Relaxed structures from a DFT study of these cases:
- N on O's site with added F near the interface of amorphous Al2O3 on amorphous InGaZnO4
- N on O's site near the interface of amorphous Al2O3 on amorphous InGaZnO4

They can include metastable forms and reference structures, such as a clean host or a free molecule. Learned potentials proposed many of the starting structures, and made any amorphous part.

A periodic cell (Al52FGa20In20NO157Zn20, charge +2), relaxed in r2SCAN:
271
Lattice="11 0 0 0 11 0 0 0 25.6374" pbc="T T T"
O 7.563 9.483 0.203
O 0.259 9.919 0.228
Ga 8.283 3.737 0.258
In 2.565 3.956 0.475
O 5.674 7.199 0.626
Zn 6.926 0.241 0.691
Zn 3.531 0.543 0.66
Ga 5.673 5.31 1.034
O 8.973 5.323 1.008
In 9.395 9.092 1.035
In 10.949 6.147 1.142
In 3.555 7.521 1.067
O 1.375 7.726 1.13
O 5.83 3.235 1.163
O 3.825 5.39 1.318
O 3.06 2.21 1.625
O 9.069 2.718 1.615
Zn 10.979 2.898 1.622
O 3.294 9.824 1.582
O 0.366 0.972 1.726
Zn 1.421 9.647 1.847
O 0.905 4.481 2.171
O 5.767 0.278 2.339
O 8.731 10.619 2.43
Ga 5.754 2.112 2.55
O 9.597 7.535 2.514
O 6.383 5.615 2.811
Zn 8.41 5.808 2.834
Ga 10.302 0.323 3.06
O 4.261 7.719 3.077
Ga 2.816 2.048 3.419
Zn 8.81 2.907 3.517
O 0.317 9.737 3.483
In 4.212 9.915 3.466
O 1 6.726 3.72
O 7.136 2.06 3.783
O 4.57 2.69 3.881
Zn 4.952 4.71 3.891
Ga 1.272 4.882 3.966
Ga 10.669 7.981 3.968
In 7.327 10.913 4.12
O 2.861 0.4 4.17
O 9.313 4.619 4.182
Zn 2.834 7.123 4.245
In 5.991 7.366 4.247
O 1.604 3.019 4.359
O 10.061 1.481 4.479
O 3.168 5.194 4.52
O 5.933 9.43 4.505
O 7.845 6.989 5.034
O 2.834 8.879 5.036
Zn 1.508 10.266 5.005
O 6.231 4.256 5.341
Ga 5.77 2.465 5.459
O 8.717 10.036 5.452
Zn 0.13 2.904 5.674
In 8.168 5.071 5.843
O 10.573 8.094 5.777
O 0.801 4.888 5.9
O 6.643 0.942 5.967
O 4.877 6.94 6.05
In 2.775 4.047 6.326
In 9.734 0.503 6.454
O 4.222 2.413 6.609
In 8.614 8.251 6.625
Zn 0.238 6.521 6.717
O 0.753 10.718 6.73
In 3.724 8.452 6.847
Zn 2.801 0.986 7.098
O 9.822 2.539 7.105
O 1.534 2.489 7.155
O 4.115 10.477 7.299
O 9.349 6.28 7.392
Zn 5.075 5.922 7.602
O 1.693 7.689 7.59
In 6.338 10.823 7.659
F 6.198 4.188 7.838
N 7.644 4.221 7.76
O 6.99 8.799 7.825
Ga 0.775 9.297 7.92
O 3.755 4.569 8.08
O 8.46 0.29 8.164
Ga 4.453 2.756 8.543
In 8.187 2.357 8.624
O 6.085 1.792 8.701
O 10.108 9 8.682
In 0.29 2.995 8.803
O 4.157 8.308 8.941
Zn 8.6 5.455 9.045
O 3.333 1.206 9.149
Ga 3.846 10.225 9.219
O 5.905 6.152 9.343
O 1.949 9.77 9.343
Zn 2.291 7.543 9.537
O 10.937 1.101 9.617
O 9.492 3.773 9.701
In 6.28 8.194 9.707
O 5.649 10.339 9.825
In 9.403 10.819 10.018
Zn 1.653 0.511 10.142
O 1.685 3.824 10.081
O 8.37 6.983 10.248
Ga 10.03 7.832 10.184
O 4.593 3.425 10.361
O 0.548 6.868 10.368
Ga 4.74 5.267 10.484
Zn 6.11 1.201 10.574
O 8.094 1.402 10.63
O 3.256 6.419 10.791
Ga 2.953 2.941 11.184
O 9.792 9.293 11.35
In 1.268 5.311 11.63
O 2.223 1.363 11.731
In 9.208 2.766 11.772
O 3.408 9.347 11.837
Zn 7.589 6.27 12.006
Ga 4.249 7.52 12.014
O 5.927 8.474 11.964
O 5.49 5.921 12.102
O 5.224 1.214 12.245
O 10.911 3.74 12.31
O 8.149 4.504 12.401
Zn 4.998 10.321 12.434
O 2.93 4.213 12.496
O 10.167 1.045 12.782
Ga 0.987 1.227 13.071
O 8.327 7.722 13.246
Ga 9.829 8.907 13.156
Ga 2.311 9.101 13.336
O 0.58 8.254 13.43
Zn 4.376 4.879 13.497
O 3.278 7.336 13.53
Ga 5.971 2.008 13.686
O 7.832 2.163 13.749
O 0.702 5.6 13.676
Ga 6.723 8.428 13.79
O 1.56 10.725 13.934
O 5.915 3.813 14.003
Al 0.091 4.016 14.119
Al 7.779 4.048 14.077
O 6.274 10.185 14.065
O 1.034 2.527 14.319
O 9.513 9.907 14.639
Al 0.697 6.985 14.679
In 9.335 1.028 14.8
O 9.453 3.826 14.858
O 7.485 5.576 15.041
O 3.179 9.24 15.1
O 5.762 7.606 15.233
Al 3.69 7.517 15.344
O 5.344 1.444 15.37
O 4.158 5.696 15.356
O 10.246 7.224 15.631
Al 2.006 10.428 15.671
Al 6.202 10.922 15.675
O 3.101 3.41 15.825
Al 5.857 5.703 15.849
O 2.018 6.794 15.784
Al 8.677 6.48 16.042
Al 1.442 2.525 16.08
O 0.692 4.27 16.073
Al 2.483 5.056 16.094
Al 9.867 8.963 16.13
O 7.841 0.306 16.224
O 2.281 1.004 16.305
O 10.558 1.876 16.444
Al 4.622 2.756 16.408
O 8.213 8.224 16.369
O 0.522 9.65 16.37
Al 9.824 3.566 16.674
O 5.771 4.096 16.766
O 5.56 9.746 16.803
Al 6.544 8.218 16.948
O 8.095 2.805 17.238
O 8.944 5.146 17.208
O 3.993 7.665 17.304
O 6.658 6.388 17.386
Al 7.294 4.318 17.631
O 2.759 10.163 17.688
Al 7.907 1.149 17.776
O 4.314 1.937 17.922
O 2.537 5.209 17.866
Al 4.221 9.312 17.857
Al 2.659 1.06 18.142
O 1.555 2.58 18.055
Al 1.021 9.586 18.08
Al 2.753 6.88 18.329
O 10.336 3.51 18.494
O 10.183 9.089 18.501
O 6.496 0.536 18.649
Al 10.904 1.785 18.646
Al 1.175 4.297 18.642
O 1.385 7.948 18.572
O 9.342 0.807 18.741
O 6.772 8.505 18.725
O 0.889 0.204 18.823
O 0.131 5.742 18.905
Al 9.459 5.037 19.216
Al 7.214 6.788 19.157
Al 10.704 7.44 19.249
O 7.483 4.741 19.339
O 8.96 6.835 19.344
Al 5.128 1.519 19.467
O 4.569 9.35 19.638
Al 9.482 10.29 19.635
Al 6.396 9.974 19.797
O 3.35 0.897 19.883
O 3.472 6.745 19.945
O 1.881 4.242 20.344
O 0.449 1.914 20.444
O 5.986 2.811 20.445
O 5.959 6.394 20.355
O 8.007 10.186 20.515
Al 0.983 0.196 20.709
Al 4.855 7.77 20.748
Al 6.154 4.626 20.783
O 2.084 9.763 20.839
O 5.578 0.358 20.883
O 9.771 4.697 20.945
Al 3.772 10.486 20.945
Al 2.962 5.473 21.043
O 0.123 7.467 20.989
O 10.467 10.329 21.055
Al 1.304 2.994 21.477
O 6.209 8.787 21.466
O 4.38 4.575 21.634
Al 6.592 1.667 21.804
Al 0.055 5.756 21.825
Al 1.688 8.196 21.774
O 3.616 8.243 22.009
O 1.82 6.295 22.127
Al 7.599 9.624 22.142
O 8.257 2.334 22.225
O 7.184 4.851 22.293
Al 8.853 4.167 22.38
O 0.994 0.468 22.521
O 2.693 2.449 22.492
O 0.457 3.991 22.633
O 3.869 10.936 22.756
Al 4.14 3.365 22.909
Al 10.607 10.238 22.857
O 7.01 0.118 23.022
O 9.068 9.073 22.982
O 5.606 2.391 23.122
O 9.787 5.942 23.086
Al 2.464 0.85 23.3
O 0.769 8.859 23.262
O 5.021 6.446 23.596
Al 4.145 7.92 23.638
Al 6.576 5.763 23.692
Al 5.354 10.845 23.739
Al 8.667 1.68 23.843
Al 9.274 7.461 23.76
O 9.986 0.522 24.166
O 9.303 3.529 24.172
O 7.574 7.166 24.185
O 5.356 9.137 24.239
Al 0.085 3.937 24.321
O 4.053 3.484 24.675
O 2.818 8.049 24.758
O 2.128 0.536 24.958
Al 5.7 2.647 25.016
Al 1.037 8.405 25.006
O 6.678 4.608 25.077
O 5.191 0.817 25.232
O 7.499 1.959 25.18
O 0.993 5.152 25.197
O 10.264 7.667 25.221
Al 6.55 8.229 25.182
O 0.564 2.579 25.335
Al 0.421 0.748 25.486

A periodic cell (Al52FGa20In20NO157Zn20, net moment 2 μB), relaxed in r2SCAN:
271
Lattice="11 0 0 0 11 0 0 0 25.6374" pbc="T T T"
O 7.565 9.498 0.229
Ga 8.292 3.762 0.319
O 0.297 9.938 0.258
In 2.563 3.957 0.477
Zn 6.958 0.289 0.672
Zn 3.57 0.555 0.693
O 5.697 7.198 0.686
Ga 5.685 5.299 1.041
O 8.937 5.36 1.082
In 3.548 7.5 1.101
In 9.409 9.117 1.052
O 5.868 3.261 1.152
In 10.925 6.162 1.177
O 1.372 7.732 1.167
O 3.835 5.37 1.33
O 3.136 2.244 1.644
O 9.088 2.691 1.626
O 3.341 9.825 1.592
Zn 10.996 2.929 1.669
O 0.425 1.002 1.753
Zn 1.465 9.65 1.885
O 0.905 4.532 2.213
O 5.833 0.385 2.32
O 8.8 10.66 2.425
O 9.642 7.578 2.544
Ga 5.757 2.195 2.579
O 6.347 5.526 2.849
Zn 8.437 5.842 2.939
Ga 10.377 0.321 3.084
O 4.152 7.663 3.115
Ga 2.848 2.082 3.436
Zn 8.878 2.886 3.535
In 4.237 9.887 3.497
O 0.398 9.757 3.553
O 1.002 6.731 3.848
O 7.116 2.207 3.863
O 4.584 2.775 3.927
Zn 4.845 4.75 3.909
Ga 1.263 4.875 4.042
Ga 10.7 8.024 4.012
In 7.318 10.938 4.04
O 2.9 0.402 4.093
O 6.084 9.31 4.126
O 9.336 4.597 4.228
In 5.975 7.294 4.161
O 1.551 2.996 4.296
Zn 2.808 7.172 4.409
O 10.08 1.465 4.498
O 3.13 5.212 4.661
O 7.85 6.895 4.941
Zn 1.637 10.37 5.112
O 2.935 8.947 5.169
O 8.65 10.037 5.406
Ga 5.898 2.482 5.47
O 6.075 4.495 5.559
O 6.135 0.652 5.706
Zn 0.293 2.788 5.756
O 10.508 8.048 5.821
In 8.161 4.977 5.881
O 0.81 4.822 5.996
O 4.956 7.089 6.04
F 7.746 2.736 6.329
In 9.745 0.443 6.412
In 2.816 4.169 6.54
In 8.53 8.207 6.523
O 4.424 2.632 6.737
Zn 0.152 6.453 6.731
O 0.67 10.64 6.731
In 3.744 8.427 7.019
O 10.046 2.416 7.212
O 1.746 2.457 7.21
Zn 5.557 5.799 7.258
O 9.192 6.139 7.35
Zn 3.173 1.197 7.51
O 4.104 10.475 7.519
O 1.675 7.628 7.585
In 6.306 10.8 7.584
O 6.957 8.772 7.753
Ga 0.727 9.231 7.899
O 8.425 0.277 8.063
N 6.861 4.384 8.069
O 3.987 4.912 8.073
Ga 5.148 3.312 8.359
In 8.223 2.386 8.483
O 6.198 1.758 8.606
O 10.047 8.926 8.658
In 0.345 2.874 8.841
Zn 8.43 5.441 9.057
O 4.194 8.308 9.109
O 5.975 6.179 9.24
O 1.856 9.623 9.384
O 3.363 1.048 9.54
Ga 3.867 10.168 9.471
O 9.376 3.762 9.575
Zn 2.174 7.553 9.567
O 10.929 1.028 9.713
In 6.36 8.214 9.7
O 1.823 3.757 9.911
O 5.778 10.328 9.859
In 9.341 10.77 9.92
O 4.752 3.468 10.195
O 8.304 7.023 10.246
Ga 10.005 7.788 10.183
Zn 1.58 0.296 10.315
Ga 4.644 5.329 10.291
O 0.468 6.748 10.345
Zn 6.123 1.222 10.509
O 8.104 1.375 10.572
O 3.18 6.428 10.768
Ga 3.103 2.708 10.916
O 9.798 9.289 11.311
In 1.375 5.157 11.515
In 9.171 2.754 11.705
O 2.152 1.356 11.774
O 3.419 9.425 11.775
O 5.447 5.946 11.949
Zn 7.525 6.237 11.983
Ga 4.247 7.527 11.956
O 5.911 8.495 11.988
O 10.924 3.698 12.127
O 5.239 1.256 12.205
O 3.065 4.053 12.253
O 8.139 4.487 12.369
Zn 5.065 10.351 12.405
O 10.149 1.119 12.854
Ga 0.975 1.3 13.127
Ga 9.827 8.883 13.107
O 8.314 7.712 13.212
Ga 2.319 9.159 13.311
Zn 4.36 4.823 13.373
O 0.596 8.244 13.366
O 3.283 7.412 13.482
O 0.822 5.511 13.629
Ga 5.952 2.042 13.677
O 7.811 2.186 13.796
Ga 6.722 8.436 13.776
Al 0.018 3.989 13.875
O 5.901 3.844 13.989
Al 7.778 4.058 14.045
O 1.515 10.744 13.957
O 6.293 10.204 14.061
O 1.033 2.644 14.346
Al 0.732 6.937 14.576
O 9.505 9.891 14.584
In 9.317 1.025 14.815
O 9.502 3.915 14.817
O 7.473 5.581 15.012
O 3.165 9.262 15.091
O 5.768 7.621 15.22
O 4.154 5.705 15.278
Al 3.684 7.529 15.311
O 5.331 1.453 15.362
O 10.254 7.195 15.502
O 2.014 6.795 15.734
Al 1.982 10.432 15.691
Al 6.203 10.937 15.671
O 3.089 3.42 15.842
Al 5.843 5.696 15.816
Al 8.703 6.452 15.986
Al 9.882 8.925 16.03
Al 1.41 2.551 16.11
Al 2.5 5.075 16.102
O 7.846 0.289 16.233
O 2.247 1.018 16.308
O 10.54 1.893 16.409
Al 4.609 2.761 16.412
O 0.717 4.285 16.384
O 8.249 8.192 16.361
O 0.49 9.643 16.388
Al 9.86 3.593 16.667
O 5.76 4.102 16.755
O 5.567 9.749 16.792
Al 6.563 8.214 16.933
O 8.084 2.804 17.204
O 8.934 5.147 17.179
O 3.985 7.681 17.28
O 6.635 6.39 17.37
Al 7.296 4.32 17.61
O 2.745 10.168 17.679
Al 7.924 1.157 17.777
Al 4.219 9.323 17.843
O 4.311 1.929 17.924
O 2.618 5.242 17.871
O 1.545 2.555 18.105
Al 0.993 9.582 18.108
Al 2.643 1.059 18.156
Al 2.776 6.902 18.347
O 10.289 3.494 18.521
Al 1.145 4.341 18.489
O 6.506 0.541 18.646
O 1.4 7.95 18.578
O 10.208 9.09 18.591
Al 10.906 1.806 18.721
O 6.785 8.512 18.71
O 9.347 0.815 18.762
O 0.109 5.76 18.843
O 0.885 0.203 18.86
Al 7.218 6.788 19.142
Al 9.47 5.042 19.225
O 7.477 4.733 19.323
Al 10.705 7.434 19.285
O 8.95 6.827 19.357
Al 5.133 1.514 19.472
O 4.575 9.351 19.63
Al 9.496 10.304 19.672
Al 6.403 9.975 19.792
O 3.358 0.885 19.89
O 3.481 6.775 19.964
O 1.852 4.283 20.299
O 5.966 6.398 20.347
O 0.448 1.911 20.497
O 6 2.805 20.453
O 8.006 10.193 20.526
Al 0.987 0.196 20.75
Al 6.163 4.629 20.774
Al 4.863 7.771 20.76
O 5.584 0.355 20.882
O 2.081 9.758 20.859
O 9.792 4.712 20.956
Al 2.948 5.48 21.028
O 0.127 7.47 21.01
Al 3.774 10.473 20.957
O 10.453 10.373 21.108
Al 1.315 3.047 21.451
O 6.22 8.783 21.468
O 4.382 4.584 21.612
Al 6.606 1.665 21.822
Al 0.081 5.786 21.828
Al 1.68 8.174 21.784
O 3.635 8.271 22.026
Al 7.601 9.629 22.15
O 1.857 6.29 22.164
O 8.273 2.35 22.255
O 7.197 4.871 22.29
Al 8.875 4.205 22.391
O 2.7 2.471 22.479
O 1.02 0.45 22.565
O 0.475 4.004 22.649
O 3.88 10.952 22.766
Al 4.147 3.39 22.901
Al 10.621 10.245 22.895
O 6.989 0.111 23.02
O 9.068 9.092 23.012
O 5.619 2.425 23.119
O 9.8 5.952 23.104
Al 2.485 0.881 23.315
O 0.772 8.851 23.293
O 5.029 6.445 23.618
Al 6.588 5.776 23.695
Al 4.142 7.912 23.655
Al 9.284 7.473 23.776
Al 5.354 10.832 23.755
Al 8.723 1.742 23.877
O 10.014 0.552 24.208
O 9.326 3.556 24.205
O 7.58 7.181 24.203
Al 0.105 3.967 24.336
O 5.353 9.129 24.271
O 4.059 3.499 24.671
O 2.824 8.037 24.79
O 2.167 0.582 24.983
Al 5.718 2.665 25.003
Al 1.045 8.407 25.036
O 6.699 4.619 25.071
O 5.202 0.836 25.223
O 7.514 1.977 25.179
O 0.989 5.185 25.227
O 10.263 7.688 25.247
Al 6.553 8.23 25.221
O 0.6 2.617 25.366
Al 0.462 0.774 25.52

A periodic cell (Al52FGa20In20NO157Zn20, charge +1, net moment 1 μB), relaxed in r2SCAN:
271
Lattice="11 0 0 0 11 0 0 0 25.6374" pbc="T T T"
O 7.569 9.501 0.232
Ga 8.294 3.756 0.317
O 0.299 9.936 0.256
In 2.566 3.957 0.488
Zn 6.965 0.292 0.688
Zn 3.571 0.556 0.701
O 5.694 7.196 0.688
Ga 5.686 5.296 1.048
O 8.943 5.357 1.068
In 3.546 7.499 1.111
In 9.411 9.118 1.059
O 5.87 3.262 1.157
In 10.93 6.158 1.178
O 1.373 7.732 1.172
O 3.837 5.369 1.345
O 9.093 2.687 1.623
O 3.341 9.824 1.597
O 3.141 2.243 1.653
Zn 0.001 2.926 1.673
O 0.428 0.998 1.755
Zn 1.464 9.653 1.889
O 0.915 4.53 2.212
O 5.835 0.391 2.33
O 8.794 10.665 2.425
O 9.642 7.575 2.544
Ga 5.753 2.203 2.587
O 6.35 5.53 2.854
Zn 8.435 5.845 2.921
Ga 10.373 0.322 3.085
O 4.151 7.665 3.124
Ga 2.85 2.085 3.445
Zn 8.88 2.887 3.53
In 4.231 9.889 3.505
O 0.393 9.756 3.555
O 7.115 2.222 3.871
O 4.584 2.786 3.938
Zn 4.839 4.763 3.908
O 0.998 6.729 3.857
Ga 1.262 4.874 4.047
Ga 10.696 8.022 4.016
In 7.311 10.946 4.045
O 2.902 0.407 4.107
O 9.347 4.604 4.207
In 5.975 7.302 4.166
O 6.074 9.32 4.152
O 1.548 2.998 4.301
Zn 2.803 7.175 4.417
O 10.078 1.469 4.498
O 3.128 5.216 4.678
O 7.853 6.907 4.938
Zn 1.632 10.369 5.111
O 2.931 8.949 5.18
O 8.645 10.04 5.405
Ga 5.898 2.498 5.474
O 6.078 4.516 5.576
O 6.138 0.671 5.716
Zn 0.297 2.786 5.761
O 10.507 8.055 5.829
In 8.175 4.986 5.855
O 0.808 4.821 6.008
O 4.955 7.09 6.047
F 7.748 2.766 6.34
In 9.743 0.444 6.407
In 8.524 8.214 6.523
In 2.814 4.181 6.557
O 4.423 2.647 6.749
Zn 0.149 6.456 6.729
O 0.671 10.649 6.734
In 3.745 8.423 7.028
O 10.049 2.41 7.214
O 1.752 2.464 7.223
Zn 5.572 5.776 7.233
O 9.182 6.135 7.343
Zn 3.17 1.191 7.503
O 4.102 10.471 7.54
O 1.673 7.63 7.59
In 6.304 10.804 7.583
O 6.952 8.784 7.757
Ga 0.72 9.231 7.888
O 8.423 0.283 8.061
N 6.849 4.369 8.12
O 3.988 4.924 8.104
Ga 5.146 3.295 8.376
In 8.224 2.389 8.484
O 6.195 1.75 8.624
O 10.039 8.931 8.65
In 0.343 2.876 8.842
Zn 8.435 5.434 9.05
O 4.172 8.295 9.133
O 5.974 6.203 9.204
O 1.843 9.629 9.385
O 3.349 1.053 9.546
Ga 3.858 10.163 9.489
O 9.388 3.758 9.578
Zn 2.159 7.564 9.572
O 10.929 1.04 9.738
In 6.365 8.221 9.7
O 1.821 3.765 9.92
O 5.765 10.32 9.877
In 9.343 10.772 9.911
O 4.728 3.482 10.208
Ga 4.61 5.355 10.189
O 8.295 7.019 10.239
Ga 9.989 7.794 10.171
Zn 1.573 0.293 10.324
O 0.454 6.755 10.333
Zn 6.138 1.207 10.522
O 8.108 1.373 10.574
O 3.143 6.402 10.771
Ga 3.099 2.691 10.882
O 9.788 9.29 11.304
In 1.337 5.167 11.502
In 9.168 2.756 11.7
O 2.146 1.371 11.776
O 3.419 9.425 11.763
O 5.417 5.928 11.903
Ga 4.238 7.519 11.941
Zn 7.515 6.233 11.968
O 5.909 8.473 11.99
O 10.918 3.704 12.127
O 5.236 1.25 12.206
O 3.045 4.031 12.286
O 8.137 4.49 12.367
Zn 5.073 10.341 12.402
O 10.149 1.132 12.859
Ga 0.971 1.304 13.133
Ga 9.825 8.875 13.097
O 8.314 7.7 13.208
Zn 4.393 4.843 13.336
Ga 2.32 9.161 13.303
O 0.599 8.246 13.356
O 3.285 7.411 13.473
O 0.831 5.514 13.621
Ga 5.952 2.041 13.673
O 7.811 2.191 13.797
Ga 6.726 8.43 13.777
Al 0.015 3.997 13.872
O 5.899 3.844 13.979
Al 7.778 4.06 14.043
O 1.516 10.747 13.95
O 6.297 10.198 14.057
O 1.049 2.662 14.34
Al 0.743 6.941 14.567
O 9.501 9.887 14.571
In 9.31 1.02 14.81
O 9.504 3.932 14.817
O 7.47 5.576 15.017
O 3.165 9.262 15.082
O 5.771 7.62 15.222
O 4.157 5.704 15.266
Al 3.69 7.531 15.303
O 5.334 1.452 15.357
O 10.263 7.193 15.492
O 2.02 6.795 15.732
Al 1.981 10.431 15.684
Al 6.205 10.935 15.667
O 3.09 3.419 15.846
Al 5.841 5.698 15.819
Al 8.715 6.445 15.972
Al 9.883 8.923 16.011
Al 1.411 2.551 16.109
Al 2.511 5.077 16.096
O 7.848 0.29 16.232
O 2.245 1.016 16.304
O 10.541 1.898 16.39
Al 4.613 2.76 16.405
O 0.72 4.288 16.401
O 8.257 8.183 16.358
O 0.486 9.644 16.384
Al 9.858 3.593 16.665
O 5.76 4.103 16.753
O 5.575 9.749 16.793
Al 6.572 8.213 16.934
O 8.089 2.812 17.202
O 8.944 5.156 17.186
O 3.989 7.686 17.273
O 6.635 6.387 17.378
Al 7.297 4.33 17.606
O 2.745 10.165 17.678
Al 7.928 1.162 17.774
Al 4.224 9.326 17.841
O 4.315 1.925 17.916
O 2.62 5.245 17.869
Al 2.649 1.056 18.15
O 1.544 2.546 18.105
Al 0.992 9.584 18.102
Al 2.78 6.908 18.333
O 10.292 3.492 18.523
Al 1.151 4.329 18.472
O 6.513 0.545 18.647
O 1.391 7.944 18.569
O 10.207 9.09 18.595
Al 10.91 1.804 18.732
O 6.799 8.513 18.712
O 9.351 0.818 18.76
O 0.886 0.198 18.866
O 0.114 5.75 18.88
Al 7.219 6.788 19.144
Al 9.46 5.023 19.239
O 7.485 4.736 19.325
Al 10.701 7.437 19.257
O 8.96 6.823 19.376
Al 5.138 1.521 19.464
O 4.581 9.354 19.629
Al 9.497 10.308 19.674
Al 6.411 9.977 19.79
O 3.359 0.895 19.885
O 3.483 6.782 19.952
O 1.852 4.272 20.288
O 5.965 6.397 20.348
O 0.446 1.905 20.506
O 5.998 2.81 20.451
O 8.01 10.198 20.532
Al 0.995 0.19 20.752
Al 6.158 4.629 20.776
Al 4.865 7.774 20.762
O 5.583 0.359 20.878
O 2.103 9.761 20.86
O 9.781 4.688 20.97
Al 2.956 5.47 20.991
O 0.145 7.455 21.002
Al 3.793 10.496 20.951
O 10.469 10.344 21.105
Al 1.327 3.038 21.452
O 6.219 8.785 21.469
O 4.372 4.583 21.609
Al 6.596 1.662 21.824
Al 0.06 5.741 21.846
Al 1.716 8.208 21.803
O 3.634 8.244 22.039
O 1.831 6.302 22.105
Al 7.601 9.628 22.155
O 8.265 2.339 22.252
O 7.186 4.867 22.292
Al 8.845 4.174 22.395
O 2.706 2.462 22.478
O 1.024 0.442 22.565
O 0.508 4.02 22.651
O 3.886 10.945 22.767
Al 4.146 3.391 22.907
Al 10.622 10.244 22.901
O 6.987 0.11 23.024
O 9.071 9.086 23.008
O 5.618 2.427 23.121
O 9.795 5.961 23.102
Al 2.49 0.873 23.319
O 0.777 8.844 23.288
O 5.022 6.428 23.621
Al 6.586 5.773 23.704
Al 4.152 7.903 23.67
Al 9.276 7.473 23.789
Al 5.355 10.828 23.766
Al 8.716 1.727 23.876
O 10.013 0.545 24.202
O 9.331 3.548 24.186
O 7.574 7.181 24.209
Al 0.11 3.958 24.338
O 5.356 9.124 24.277
O 4.057 3.5 24.676
O 2.821 8.024 24.789
O 2.171 0.577 24.985
Al 5.717 2.665 25.008
Al 1.045 8.404 25.043
O 6.702 4.614 25.073
O 5.205 0.836 25.23
O 7.517 1.977 25.18
O 0.993 5.182 25.223
O 10.266 7.688 25.249
Al 6.556 8.232 25.235
O 0.599 2.61 25.365
Al 0.465 0.77 25.524
